Relaxed structures from a DFT study of one Li atom on free-standing monolayer 1H-WSe2 with one Se vacancy in the upper face

They can include metastable forms and reference structures, such as a clean host or a free molecule. Learned potentials proposed many of the starting structures, and made any amorphous part.

A slab (LiSe53W27, net moment 1 μB), relaxed in r2SCAN+rVV10:
81
Lattice="14.8463 8.5715 0 -14.8463 8.5715 0 0 0 17" pbc="T T F"
Se 14.829 8.56 6.467
Se 1.654 2.826 6.628
Se -1.664 2.889 6.578
Se -9.881 5.712 6.646
Se 0.005 5.731 6.645
Se -11.575 8.592 6.63
Se 11.55 8.584 6.605
Se -1.641 14.28 6.602
Se 1.671 14.257 6.576
Se -4.951 2.863 6.655
Se 4.946 2.856 6.675
Se -6.595 5.722 6.669
Se -3.305 5.728 6.66
Se 3.304 5.701 6.673
Se 6.601 5.712 6.682
Se 9.9 5.717 6.658
Se -8.259 8.583 6.674
Se -4.953 8.583 6.68
Se -1.652 8.581 6.667
Se 1.659 8.572 6.668
Se 4.957 8.563 6.68
Se 8.258 8.574 6.669
Se -6.6 11.432 6.682
Se -3.294 11.435 6.668
Se 0.003 11.424 6.653
Se 3.308 11.418 6.659
Se 6.606 11.423 6.668
W 1.506 0.876 8.242
W -1.557 0.981 8.184
W 0.065 15.297 8.18
W -6.593 3.814 8.33
W -3.286 3.804 8.306
W -0.01 3.793 8.274
W 3.281 3.783 8.328
W 6.594 3.808 8.347
W -8.253 6.672 8.329
W -4.946 6.671 8.337
W -1.647 6.668 8.322
W 1.651 6.661 8.328
W 4.948 6.658 8.346
W 8.263 6.672 8.335
W 11.584 6.688 8.279
W -9.931 9.523 8.329
W -6.608 9.528 8.346
W -3.295 9.536 8.34
W 0.006 9.527 8.329
W 3.304 9.525 8.337
W 6.612 9.523 8.34
W 9.927 9.533 8.312
W -4.938 12.392 8.335
W -1.628 12.402 8.31
W 1.651 12.396 8.304
W 4.95 12.384 8.323
W 3.277 15.239 8.274
Se -1.6 2.802 9.942
Se 1.572 2.763 9.943
Se -11.672 8.555 9.942
Se 11.678 8.596 9.924
Se -1.566 14.384 9.924
Se 1.624 14.356 9.94
Se 4.926 2.845 10.003
Se -4.928 2.858 9.983
Se -9.926 5.73 9.971
Se -6.601 5.718 9.998
Se -3.286 5.7 9.987
Se 0 5.685 9.97
Se 3.283 5.689 9.999
Se 6.609 5.717 10.007
Se 9.945 5.742 9.978
Se -8.279 8.572 10
Se -4.947 8.578 10.005
Se -1.642 8.571 9.995
Se 1.651 8.568 9.997
Se 4.955 8.571 10.005
Se 8.286 8.579 9.995
Se -6.591 11.438 10.007
Se 0.01 11.447 9.981
Se 3.292 11.448 9.987
Se 6.601 11.436 9.996
Se -3.274 11.458 9.994
Li -0.303 16.954 10.533

A slab (LiSe53W27, net moment 1 μB), relaxed in r2SCAN+rVV10:
81
Lattice="14.8463 8.5715 0 -14.8463 8.5715 0 0 0 17" pbc="T T F"
Se 14.838 8.575 6.464
Se -1.663 2.896 6.588
Se 1.656 2.864 6.615
Se -9.887 5.74 6.649
Se 0.003 5.758 6.639
Se -11.58 8.618 6.631
Se 11.568 8.615 6.618
Se 0.002 11.444 6.644
Se -1.659 14.29 6.582
Se 1.673 14.28 6.57
Se -4.949 2.884 6.661
Se 4.946 2.88 6.671
Se -6.598 5.743 6.672
Se -3.307 5.744 6.66
Se 3.306 5.73 6.668
Se 6.601 5.738 6.679
Se 9.896 5.742 6.654
Se -8.263 8.605 6.673
Se -4.959 8.601 6.678
Se -1.656 8.602 6.661
Se 1.659 8.597 6.661
Se 4.961 8.591 6.679
Se 8.263 8.601 6.671
Se 3.309 11.444 6.656
Se 6.607 11.45 6.671
Se -6.604 11.454 6.678
Se -3.302 11.452 6.66
W 1.493 0.943 8.233
W -1.519 0.996 8.203
W 0.03 15.296 8.163
W -6.592 3.837 8.335
W -3.283 3.824 8.311
W -0.006 3.822 8.27
W 3.28 3.812 8.323
W 6.592 3.833 8.343
W -11.578 6.696 8.273
W -8.257 6.696 8.331
W -4.948 6.692 8.338
W -1.649 6.691 8.319
W 1.65 6.688 8.322
W 4.948 6.685 8.342
W 8.262 6.696 8.334
W 11.584 6.704 8.275
W -9.933 9.55 8.326
W 0.003 9.549 8.321
W 6.613 9.548 8.342
W -6.612 9.55 8.344
W -3.299 9.556 8.334
W 3.304 9.55 8.333
W 9.932 9.555 8.318
W -4.941 12.414 8.329
W -1.635 12.42 8.3
W 1.646 12.418 8.298
W 4.947 12.41 8.324
Se -1.588 2.828 9.946
Se 1.573 2.807 9.947
Se -11.688 8.594 9.932
Se 11.692 8.613 9.923
Se -1.579 14.392 9.922
Se 1.606 14.379 9.929
Se -4.925 2.879 9.989
Se 4.925 2.872 9.999
Se -6.604 5.743 10
Se -3.285 5.723 9.988
Se 0 5.714 9.967
Se 3.283 5.717 9.994
Se 6.607 5.742 10.005
Se -9.934 5.758 9.971
Se 9.943 5.763 9.975
Se -8.284 8.598 10
Se -4.95 8.6 10.003
Se -1.645 8.595 9.99
Se 1.649 8.593 9.991
Se 4.954 8.597 10.003
Se 8.288 8.601 9.998
Se -6.594 11.462 10.003
Se -3.278 11.477 9.987
Se 0.005 11.468 9.973
Se 3.286 11.473 9.984
Se 6.598 11.461 9.998
Li -0.184 16.907 10.536

A slab (LiSe53W27, net moment 1 μB), relaxed in r2SCAN+rVV10:
81
Lattice="14.8463 8.5715 0 -14.8463 8.5715 0 0 0 17" pbc="T T F"
Li -0.005 15.167 6.003
Se -0.024 0.038 7.416
Se 1.657 2.83 7.612
Se -4.961 2.867 7.638
Se -1.677 2.888 7.564
Se -9.868 5.71 7.626
Se -3.308 5.724 7.65
Se 0.001 5.723 7.633
Se 9.882 5.716 7.637
Se -11.565 8.601 7.602
Se 11.531 8.596 7.575
Se -3.307 11.42 7.648
Se 0 11.404 7.626
Se 3.311 11.403 7.644
Se 1.7 14.236 7.555
Se -1.674 14.265 7.585
Se 4.948 2.859 7.659
Se -6.593 5.72 7.658
Se 3.299 5.7 7.662
Se 6.591 5.709 7.67
Se -8.252 8.58 7.657
Se -4.956 8.576 7.67
Se -1.657 8.569 7.657
Se 1.655 8.56 7.657
Se 4.951 8.557 7.67
Se 8.24 8.57 7.651
Se -6.604 11.43 7.67
Se 6.601 11.421 7.656
W 0.08 15.324 9.138
W -1.569 0.966 9.157
W -11.56 6.675 9.245
W -13.339 9.435 9.211
W -6.598 3.812 9.318
W -3.292 3.799 9.292
W -0.015 3.782 9.257
W 3.282 3.781 9.313
W 6.591 3.806 9.334
W -8.252 6.671 9.315
W -4.947 6.667 9.329
W -1.649 6.658 9.313
W 1.645 6.652 9.319
W 4.941 6.654 9.337
W 8.254 6.669 9.32
W 11.564 6.706 9.251
W -9.927 9.522 9.306
W -6.608 9.525 9.334
W -3.299 9.531 9.327
W 0.002 9.522 9.312
W 3.299 9.518 9.326
W 6.603 9.52 9.328
W 9.914 9.531 9.288
W -4.939 12.393 9.317
W -1.629 12.384 9.281
W 1.642 12.381 9.279
W 4.944 12.385 9.307
Se 1.57 2.738 10.919
Se -1.603 2.771 10.92
Se -11.679 8.558 10.914
Se 11.674 8.603 10.892
Se -1.551 14.4 10.861
Se 1.608 14.371 10.898
Se -4.932 2.848 10.968
Se -9.934 5.734 10.952
Se -6.605 5.715 10.988
Se -3.288 5.69 10.979
Se -0.005 5.667 10.96
Se 3.277 5.68 10.991
Se 6.606 5.714 10.997
Se 9.948 5.748 10.959
Se -8.283 8.571 10.986
Se -4.949 8.575 10.996
Se -1.645 8.566 10.982
Se 1.643 8.562 10.985
Se 4.949 8.568 10.996
Se 8.282 8.577 10.98
Se -9.924 11.41 10.988
Se -6.59 11.438 10.993
Se 3.281 11.45 10.97
Se 6.593 11.435 10.983
Se -3.272 11.462 10.976
Se 0.003 11.45 10.962

A slab (LiSe53W27, net moment 1 μB), relaxed in r2SCAN+rVV10:
81
Lattice="14.8463 8.5715 0 -14.8463 8.5715 0 0 0 17" pbc="T T F"
Li 0.003 2.029 5.962
Se -0.008 17.136 7.449
Se 1.683 2.844 7.64
Se -1.688 2.861 7.625
Se -11.514 8.569 7.603
Se 11.505 8.567 7.598
Se -6.598 5.717 7.698
Se -3.308 5.728 7.687
Se 0 5.722 7.676
Se 3.305 5.722 7.69
Se 6.595 5.715 7.702
Se -8.238 8.573 7.693
Se -4.944 8.578 7.712
Se -1.65 8.578 7.711
Se 1.648 8.576 7.711
Se 4.941 8.573 7.712
Se 8.233 8.57 7.691
Se -9.876 11.431 7.68
Se -6.592 11.425 7.704
Se -3.291 11.432 7.703
Se -0.002 11.427 7.701
Se 3.288 11.429 7.702
Se 6.589 11.422 7.7
Se 9.871 11.432 7.674
Se -4.959 14.273 7.675
Se -1.62 14.288 7.656
Se 1.623 14.284 7.65
Se 4.96 14.271 7.671
W -13.237 9.393 9.204
W 13.224 9.424 9.19
W -3.313 3.797 9.323
W -0.005 3.775 9.294
W 3.309 3.795 9.329
W -11.559 6.683 9.295
W 11.561 6.688 9.297
W -9.917 9.52 9.333
W 9.912 9.521 9.328
W 0.016 15.405 9.254
W -8.257 6.667 9.354
W -4.946 6.664 9.368
W -1.648 6.653 9.357
W 1.646 6.651 9.358
W 4.942 6.661 9.37
W 8.255 6.667 9.355
W -6.601 9.524 9.372
W -3.296 9.533 9.378
W -0.001 9.529 9.375
W 3.293 9.531 9.377
W 6.598 9.522 9.37
W -8.246 12.377 9.362
W -4.941 12.387 9.362
W -1.636 12.404 9.353
W 1.635 12.404 9.353
W 4.94 12.385 9.359
W 8.243 12.378 9.357
Se -1.616 2.727 10.914
Se 1.606 2.716 10.913
Se -9.934 5.734 11.001
Se -6.607 5.713 11.025
Se -3.29 5.678 11.018
Se -0.002 5.65 10.998
Se 3.285 5.677 11.022
Se 6.606 5.713 11.028
Se 9.936 5.738 11.002
Se -11.647 8.558 10.966
Se -8.279 8.572 11.019
Se -4.949 8.57 11.038
Se -1.647 8.558 11.034
Se 1.645 8.558 11.035
Se 4.947 8.569 11.038
Se 8.277 8.573 11.017
Se 11.646 8.57 10.958
Se -9.916 11.415 11.011
Se -6.594 11.434 11.032
Se 6.593 11.434 11.029
Se 9.912 11.417 11.006
Se -3.282 11.459 11.033
Se -0.001 11.456 11.031
Se 3.281 11.457 11.031
Se -1.584 14.409 10.955
Se 1.595 14.404 10.962

A slab (LiSe53W27, net moment 1 μB), relaxed in r2SCAN+rVV10:
81
Lattice="14.8463 8.5715 0 -14.8463 8.5715 0 0 0 17" pbc="T T F"
Se 14.82 8.564 5.919
Se 1.649 2.821 6.108
Se -4.958 2.863 6.145
Se -1.664 2.886 6.065
Se 4.943 2.855 6.141
Se -9.891 5.712 6.114
Se -6.603 5.72 6.144
Se -3.305 5.722 6.139
Se 0.008 5.727 6.12
Se 3.301 5.702 6.143
Se -11.583 8.593 6.097
Se -8.265 8.579 6.141
Se -1.652 8.576 6.141
Se 1.657 8.572 6.14
Se 8.254 8.569 6.143
Se 11.554 8.577 6.095
Se -3.3 11.429 6.136
Se 0 11.422 6.123
Se 3.3 11.423 6.131
Se 6.598 11.425 6.144
Se -4.946 14.28 6.128
Se -1.635 14.28 6.081
Se 1.648 14.266 6.054
Se 6.599 5.71 6.154
Se -4.957 8.575 6.153
Se 4.954 8.565 6.154
Se -6.605 11.426 6.151
W -1.537 0.971 7.66
W -13.348 9.421 7.713
W 3.27 15.24 7.743
W 0.062 15.329 7.662
W -6.613 3.82 7.81
W -3.286 3.808 7.786
W -0.004 3.798 7.754
W 3.284 3.784 7.797
W -8.264 6.672 7.801
W -4.952 6.666 7.814
W -1.644 6.664 7.799
W 1.652 6.663 7.802
W 4.945 6.657 7.817
W 8.262 6.665 7.809
W -9.936 9.522 7.795
W -6.615 9.522 7.816
W -3.299 9.531 7.811
W 0.004 9.527 7.801
W 3.3 9.529 7.809
W 6.608 9.522 7.816
W 9.915 9.522 7.788
W -8.256 12.374 7.815
W -4.944 12.384 7.806
W -1.633 12.393 7.78
W 1.642 12.399 7.777
W 4.94 12.387 7.796
W -3.264 15.234 7.757
Se 1.586 2.744 9.408
Se -1.58 2.79 9.419
Se 0.007 5.689 9.449
Se -11.68 8.554 9.413
Se 11.695 8.576 9.382
Se 4.906 14.306 9.443
Se -1.551 14.373 9.389
Se 1.608 14.371 9.412
Se 4.922 2.841 9.472
Se -4.949 2.862 9.453
Se -6.617 5.728 9.474
Se -3.286 5.705 9.466
Se 3.284 5.686 9.472
Se 6.605 5.71 9.477
Se -8.29 8.573 9.47
Se -4.953 8.577 9.477
Se -1.644 8.572 9.467
Se 1.649 8.571 9.469
Se 4.949 8.57 9.477
Se 8.278 8.568 9.471
Se -6.598 11.431 9.477
Se 0.005 11.448 9.454
Se 6.58 11.436 9.472
Se -3.278 11.453 9.466
Se 3.28 11.453 9.46
Se -4.906 14.298 9.454
Li 11.562 10.444 11.081

A slab (LiSe53W27, net moment 1 μB), relaxed in r2SCAN+rVV10:
81
Lattice="14.8463 8.5715 0 -14.8463 8.5715 0 0 0 17" pbc="T T F"
Se 0.021 17.129 5.928
Se -1.643 2.818 6.136
Se 1.67 2.882 6.066
Se 4.954 2.861 6.132
Se -9.905 5.718 6.136
Se 0.004 5.729 6.128
Se 3.31 5.726 6.142
Se -11.561 8.59 6.088
Se -8.257 8.568 6.146
Se 1.658 8.58 6.149
Se 11.586 8.584 6.138
Se -6.603 11.416 6.15
Se -3.306 11.412 6.142
Se -0.002 11.42 6.131
Se 3.298 11.436 6.145
Se -4.96 14.274 6.129
Se -1.664 14.253 6.063
Se 1.629 14.284 6.085
Se -4.945 2.854 6.18
Se -6.602 5.709 6.169
Se -3.297 5.694 6.163
Se 6.601 5.719 6.153
Se -4.955 8.555 6.165
Se -1.654 8.566 6.152
Se 4.96 8.583 6.165
Se 8.266 8.578 6.163
Se 6.601 11.433 6.168
W -1.464 0.851 7.737
W 1.535 0.975 7.67
W -0.074 15.318 7.666
W -6.608 3.814 7.839
W -3.276 3.789 7.821
W 0.032 3.805 7.765
W 3.293 3.802 7.788
W 6.595 3.808 7.811
W -11.59 6.69 7.759
W -8.268 6.671 7.817
W -4.946 6.652 7.834
W -1.642 6.657 7.816
W 1.654 6.668 7.807
W 4.951 6.67 7.821
W 8.26 6.663 7.816
W -9.925 9.53 7.787
W -6.613 9.515 7.821
W -3.302 9.519 7.82
W -0.001 9.526 7.809
W 3.3 9.539 7.82
W 6.612 9.527 7.834
W 9.927 9.513 7.821
W -4.949 12.375 7.807
W -1.647 12.388 7.786
W 1.63 12.4 7.786
W 4.935 12.394 7.817
W -3.278 15.211 7.765
Se -1.539 2.756 9.429
Se 1.617 2.788 9.428
Se 11.694 8.528 9.427
Se -11.69 8.602 9.391
Se -1.604 14.346 9.426
Se 1.551 14.39 9.391
Se 4.93 2.849 9.464
Se -4.942 2.853 9.489
Se -9.957 5.747 9.459
Se -6.619 5.727 9.494
Se -3.276 5.695 9.49
Se 0.015 5.692 9.461
Se 3.293 5.696 9.471
Se 6.603 5.71 9.48
Se -8.293 8.578 9.476
Se -4.955 8.569 9.488
Se -1.644 8.569 9.48
Se 1.649 8.574 9.476
Se 4.947 8.576 9.488
Se 8.277 8.56 9.491
Se -6.602 11.427 9.477
Se -3.287 11.441 9.47
Se -0.003 11.447 9.462
Se 6.576 11.438 9.494
Se 3.27 11.463 9.475
Se -4.921 14.283 9.461
Li 11.605 10.441 11.072

A slab (LiSe53W27, net moment 1 μB), relaxed in r2SCAN+rVV10:
81
Lattice="14.8463 8.5715 0 -14.8463 8.5715 0 0 0 17" pbc="T T F"
Li 11.507 10.453 5.973
Se -0.013 17.129 7.452
Se 1.665 2.818 7.645
Se -1.649 2.9 7.583
Se -11.576 8.591 7.644
Se 11.549 8.556 7.613
Se -1.626 14.268 7.619
Se 1.651 14.262 7.603
Se -4.973 2.874 7.666
Se 4.946 2.855 7.691
Se -9.894 5.713 7.662
Se -6.609 5.734 7.682
Se -3.305 5.739 7.672
Se 0.014 5.739 7.661
Se 3.303 5.704 7.69
Se 6.594 5.706 7.7
Se -8.265 8.582 7.691
Se -4.958 8.582 7.7
Se -1.651 8.582 7.689
Se 1.657 8.575 7.691
Se 4.947 8.563 7.7
Se 8.239 8.562 7.675
Se -6.607 11.425 7.701
Se -3.3 11.427 7.684
Se 0.002 11.419 7.674
Se 3.296 11.422 7.681
Se 6.583 11.424 7.682
Se -4.953 14.269 7.668
W -1.544 0.976 9.18
W 0.06 15.33 9.202
W -6.612 3.82 9.336
W -3.286 3.809 9.31
W -0.003 3.793 9.28
W 3.284 3.785 9.342
W -8.264 6.672 9.346
W -1.645 6.664 9.338
W 1.652 6.663 9.348
W 8.262 6.666 9.347
W -13.346 9.421 9.251
W -9.935 9.523 9.345
W 9.913 9.523 9.311
W -1.634 12.394 9.326
W 1.642 12.399 9.328
W 4.939 12.387 9.341
W -3.26 15.235 9.286
W 3.27 15.241 9.291
W -4.952 6.667 9.352
W 4.945 6.657 9.365
W -6.614 9.523 9.366
W -3.299 9.531 9.36
W 0.004 9.527 9.352
W 3.3 9.529 9.36
W 6.607 9.522 9.353
W -8.256 12.374 9.366
W -4.944 12.384 9.351
Se 1.572 2.745 10.946
Se -1.598 2.783 10.939
Se 11.687 8.596 10.903
Se -1.559 14.386 10.929
Se 4.92 2.842 11.021
Se -4.931 2.851 10.976
Se -6.611 5.714 11.011
Se -3.287 5.69 10.999
Se 0.001 5.673 10.986
Se 3.282 5.685 11.02
Se 6.61 5.715 11.023
Se -11.685 8.557 10.959
Se -8.289 8.569 11.02
Se -4.952 8.571 11.024
Se -1.645 8.565 11.015
Se 1.649 8.568 11.02
Se 4.954 8.572 11.024
Se 8.29 8.577 11.004
Se -6.595 11.433 11.027
Se 6.595 11.438 11.009
Se -3.278 11.456 11.014
Se 0.002 11.451 11.005
Se 3.284 11.455 11.01
Se -4.896 14.31 10.991
Se 4.908 14.305 10.99
Se 1.602 14.375 10.959
